Relaxed structures from a DFT study of the Σ7 (21-30)[0001] symmetric tilt grain boundary in hcp Hf

They can include metastable forms and reference structures, such as a clean host or a free molecule. Learned potentials proposed many of the starting structures, and made any amorphous part.

One form of the boundary (Hf50), relaxed in r2SCAN:
{"group": "P2_1/m", "cell": {"a": 5.047, "b": 26.295, "c": 8.462, "beta": 90.0}, "sites": [["Hf", "2e", 0.2257, 0.25, 0.0288], ["Hf", "2e", 0.2482, 0.75, 0.5022], ["Hf", "2e", 0.253, 0.25, 0.6857], ["Hf", "4f", 0.2476, 0.687, 0.1787], ["Hf", "4f", 0.2489, 0.6941, 0.8262], ["Hf", "4f", 0.2493, 0.0714, 0.3218], ["Hf", "4f", 0.2498, 0.0317, 0.9643], ["Hf", "4f", 0.25, 0.1198, 0.6755], ["Hf", "4f", 0.2501, 0.5042, 0.6074], ["Hf", "4f", 0.2504, 0.5525, 0.2474], ["Hf", "4f", 0.2504, 0.6268, 0.5317], ["Hf", "4f", 0.2504, 0.1908, 0.3726], ["Hf", "4f", 0.2505, 0.5824, 0.8943], ["Hf", "4f", 0.2545, 0.1426, 0.0312]]}

One form of the boundary (Hf50), relaxed in r2SCAN:
{"group": "P2_1/m", "cell": {"a": 5.047, "b": 26.295, "c": 8.462, "beta": 90.0}, "sites": [["Hf", "2e", 0.2257, 0.75, 0.9712], ["Hf", "2e", 0.2481, 0.25, 0.4978], ["Hf", "2e", 0.2531, 0.75, 0.3143], ["Hf", "4f", 0.2475, 0.187, 0.8213], ["Hf", "4f", 0.2489, 0.1941, 0.1738], ["Hf", "4f", 0.2493, 0.5714, 0.6782], ["Hf", "4f", 0.2498, 0.5316, 0.0357], ["Hf", "4f", 0.25, 0.6198, 0.3245], ["Hf", "4f", 0.2501, 0.0042, 0.3926], ["Hf", "4f", 0.2504, 0.1268, 0.4683], ["Hf", "4f", 0.2504, 0.0525, 0.7526], ["Hf", "4f", 0.2505, 0.6908, 0.6274], ["Hf", "4f", 0.2505, 0.0824, 0.1057], ["Hf", "4f", 0.2544, 0.6426, 0.9688]]}

One form of the boundary (Hf48), relaxed in r2SCAN:
{"group": "Pnma", "cell": {"a": 25.155, "b": 5.047, "c": 8.462}, "sites": [["Hf", "4c", 0.0107, 0.25, 0.7812], ["Hf", "4c", 0.0288, 0.75, 0.5679], ["Hf", "4c", 0.06, 0.25, 0.1504], ["Hf", "4c", 0.0637, 0.75, 0.9317], ["Hf", "4c", 0.097, 0.25, 0.4935], ["Hf", "4c", 0.118, 0.75, 0.2832], ["Hf", "4c", 0.1324, 0.25, 0.8593], ["Hf", "4c", 0.1472, 0.75, 0.6497], ["Hf", "4c", 0.1889, 0.75, 0.9746], ["Hf", "4c", 0.1994, 0.25, 0.2089], ["Hf", "4c", 0.2104, 0.25, 0.592], ["Hf", "4c", 0.239, 0.75, 0.4016]]}

The cleaved cell (Hf50, net moment 2.4 μB), relaxed in r2SCAN:
50
Lattice="5.0465 0 0 0 8.4624 0 0 0 39.2946" pbc="T T F"
Hf 1.262 5.516 6.693
Hf 1.262 8.334 7.464
Hf 3.786 6.65 7.907
Hf 1.262 3.078 8.548
Hf 3.786 1.165 8.873
Hf 1.262 6.051 9.57
Hf 3.786 4.24 9.826
Hf 1.262 0.617 10.523
Hf 3.786 7.253 10.958
Hf 1.262 3.634 11.595
Hf 3.786 1.803 11.945
Hf 1.262 6.67 12.691
Hf 3.786 4.832 12.989
Hf 1.262 1.218 13.698
Hf 3.786 7.863 14.071
Hf 1.262 4.237 14.754
Hf 3.786 2.418 15.098
Hf 1.262 7.265 15.814
Hf 3.786 5.44 16.152
Hf 1.262 1.821 16.85
Hf 3.786 0.005 17.209
Hf 1.262 4.84 17.904
Hf 3.786 3.026 18.25
Hf 1.262 7.865 18.952
Hf 3.786 6.048 19.298
Hf 1.262 2.424 19.997
Hf 3.786 0.607 20.343
Hf 1.262 5.445 21.045
Hf 3.786 3.631 21.391
Hf 1.262 0.005 22.086
Hf 3.786 6.651 22.444
Hf 1.262 3.032 23.143
Hf 3.786 1.207 23.481
Hf 1.262 6.054 24.197
Hf 3.786 4.235 24.541
Hf 1.262 0.609 25.224
Hf 3.786 7.254 25.597
Hf 1.262 3.64 26.306
Hf 3.786 1.802 26.603
Hf 1.262 6.669 27.349
Hf 3.786 4.838 27.699
Hf 1.262 1.218 28.337
Hf 3.786 7.855 28.772
Hf 1.262 4.232 29.469
Hf 3.786 2.42 29.725
Hf 1.262 7.307 30.422
Hf 3.786 5.394 30.746
Hf 1.262 1.822 31.387
Hf 3.786 0.138 31.831
Hf 3.786 2.956 32.602

The cleaved cell (Hf50, net moment 1.1 μB), relaxed in r2SCAN:
50
Lattice="5.0465 0 0 0 8.4624 0 0 0 39.2946" pbc="T T F"
Hf 3.786 7.319 7.012
Hf 1.262 4.299 7.53
Hf 3.786 2.074 7.854
Hf 1.263 7.018 8.626
Hf 3.786 5.217 8.963
Hf 1.263 1.656 9.454
Hf 3.786 8.28 9.848
Hf 1.262 4.605 10.634
Hf 3.786 2.746 10.905
Hf 1.263 7.644 11.573
Hf 3.785 5.817 12.052
Hf 1.263 2.173 12.643
Hf 3.786 0.335 13
Hf 1.262 5.21 13.798
Hf 3.786 3.386 14.059
Hf 1.263 8.197 14.688
Hf 3.785 6.42 15.309
Hf 1.262 2.786 15.81
Hf 3.785 0.944 16.021
Hf 1.262 5.75 17.066
Hf 3.785 4.004 17.252
Hf 1.269 0.294 17.624
Hf 3.79 6.985 18.818
Hf 1.263 3.179 18.923
Hf 3.787 1.495 18.994
Hf 1.226 0.27 20.469
Hf 3.788 4.244 20.469
Hf 1.267 5.826 20.475
Hf 3.787 1.496 21.951
Hf 1.263 3.177 22.013
Hf 3.79 6.985 22.124
Hf 1.268 0.286 23.309
Hf 3.785 4.004 23.683
Hf 1.262 5.749 23.894
Hf 3.785 0.926 24.921
Hf 1.261 2.773 25.117
Hf 3.785 6.411 25.657
Hf 1.263 8.18 26.258
Hf 3.786 3.372 26.873
Hf 1.262 5.188 27.146
Hf 3.786 0.306 27.965
Hf 1.263 2.141 28.272
Hf 3.785 5.808 28.901
Hf 1.263 7.623 29.353
Hf 3.786 2.813 29.985
Hf 1.262 4.559 30.259
Hf 3.786 8.167 31.041
Hf 1.262 1.528 31.353
Hf 3.786 5.066 31.885
Hf 1.263 7.063 32.283

The cleaved cell (Hf50, net moment 1.1 μB), relaxed in r2SCAN under constraints:
50
Lattice="5.0465 0 0 0 8.4624 0 0 0 39.2946" pbc="T T F"
Hf 3.788 7.266 7.015
Hf 1.26 4.245 7.525
Hf 3.784 2.013 7.842
Hf 1.262 6.96 8.63
Hf 3.784 5.159 8.955
Hf 1.261 1.598 9.44
Hf 3.785 8.226 9.852
Hf 1.261 4.549 10.63
Hf 3.785 2.685 10.888
Hf 1.262 7.589 11.583
Hf 3.783 5.764 12.038
Hf 1.262 2.116 12.621
Hf 3.785 0.286 13.017
Hf 1.261 5.163 13.79
Hf 3.784 3.322 14.012
Hf 1.261 8.161 14.732
Hf 3.783 6.369 15.281
Hf 1.258 2.723 15.777
Hf 3.782 0.894 16.067
Hf 1.262 5.716 17.049
Hf 3.783 3.963 17.235
Hf 1.284 0.264 17.649
Hf 3.797 6.95 18.817
Hf 1.264 3.153 18.917
Hf 3.79 1.471 19.003
Hf 1.139 0.244 20.474
Hf 3.794 4.213 20.474
Hf 1.277 5.803 20.474
Hf 3.79 1.471 21.945
Hf 1.264 3.153 22.03
Hf 3.797 6.95 22.13
Hf 1.284 0.264 23.299
Hf 3.783 3.963 23.712
Hf 1.262 5.716 23.899
Hf 3.782 0.894 24.88
Hf 1.258 2.723 25.171
Hf 3.783 6.369 25.667
Hf 1.261 8.161 26.215
Hf 3.784 3.322 26.936
Hf 1.261 5.159 27.157
Hf 3.785 0.27 27.947
Hf 1.262 2.098 28.306
Hf 3.784 5.772 28.917
Hf 1.261 7.588 29.344
Hf 3.785 2.77 30.013
Hf 1.261 4.521 30.267
Hf 3.785 8.135 31.033
Hf 1.261 1.487 31.373
Hf 3.785 5.036 31.896
Hf 1.262 7.027 32.28

The cleaved cell (Hf50), relaxed in r2SCAN under constraints:
50
Lattice="5.0465 0 0 0 8.4624 0 0 0 39.2946" pbc="T T F"
Hf 1.261 4.621 6.754
Hf 3.785 2.609 7.006
Hf 1.26 7.517 7.571
Hf 3.784 5.737 8.008
Hf 1.262 2.095 8.635
Hf 3.785 0.331 8.932
Hf 1.261 5.199 9.742
Hf 3.784 3.322 9.934
Hf 1.261 8.161 10.655
Hf 3.783 6.369 11.204
Hf 1.258 2.723 11.699
Hf 3.782 0.894 11.99
Hf 1.262 5.716 12.972
Hf 3.783 3.963 13.158
Hf 1.284 0.264 13.572
Hf 3.797 6.95 14.74
Hf 1.264 3.153 14.84
Hf 3.79 1.471 14.926
Hf 1.139 0.244 16.397
Hf 3.794 4.213 16.397
Hf 1.277 5.803 16.397
Hf 3.79 1.471 17.868
Hf 1.264 3.153 17.953
Hf 3.797 6.95 18.053
Hf 1.284 0.264 19.221
Hf 3.783 3.963 19.635
Hf 1.262 5.716 19.821
Hf 3.782 0.894 20.803
Hf 1.258 2.723 21.094
Hf 3.783 6.369 21.589
Hf 1.261 8.161 22.138
Hf 3.784 3.322 22.859
Hf 1.261 5.155 23.094
Hf 3.785 0.282 23.844
Hf 1.262 2.112 24.25
Hf 3.784 5.758 24.867
Hf 1.262 7.58 25.253
Hf 3.785 2.697 25.992
Hf 1.261 4.516 26.28
Hf 3.785 8.165 26.913
Hf 1.261 1.511 27.481
Hf 3.784 5.108 28.041
Hf 1.261 6.97 28.274
Hf 3.785 2.188 29.194
Hf 1.261 3.95 29.488
Hf 3.784 7.536 29.853
Hf 1.261 0.829 30.61
Hf 3.784 4.709 31.227
Hf 1.261 6.441 31.342
Hf 3.784 7.584 32.54

The cleaved cell (Hf28), relaxed in r2SCAN:
28
Lattice="5.0465 0 0 0 8.4624 0 0 0 27.6573" pbc="T T F"
Hf 3.78 7.181 7.037
Hf 1.257 0.735 7.373
Hf 3.78 4.273 7.94
Hf 1.257 6.083 8.284
Hf 3.78 1.23 8.995
Hf 1.257 2.981 9.302
Hf 3.78 6.618 9.999
Hf 1.257 8.46 10.332
Hf 3.78 3.648 11.011
Hf 1.257 5.469 11.386
Hf 3.78 0.605 12.076
Hf 1.257 2.433 12.421
Hf 3.78 6.042 13.129
Hf 1.257 7.87 13.476
Hf 3.78 3.022 14.181
Hf 1.257 4.85 14.528
Hf 3.78 8.459 15.236
Hf 1.257 1.825 15.582
Hf 3.78 5.423 16.271
Hf 1.257 7.244 16.647
Hf 3.78 2.432 17.325
Hf 1.257 4.274 17.658
Hf 3.78 7.911 18.355
Hf 1.257 1.2 18.662
Hf 3.78 4.809 19.373
Hf 1.257 6.619 19.718
Hf 3.78 1.695 20.284
Hf 1.257 3.711 20.62
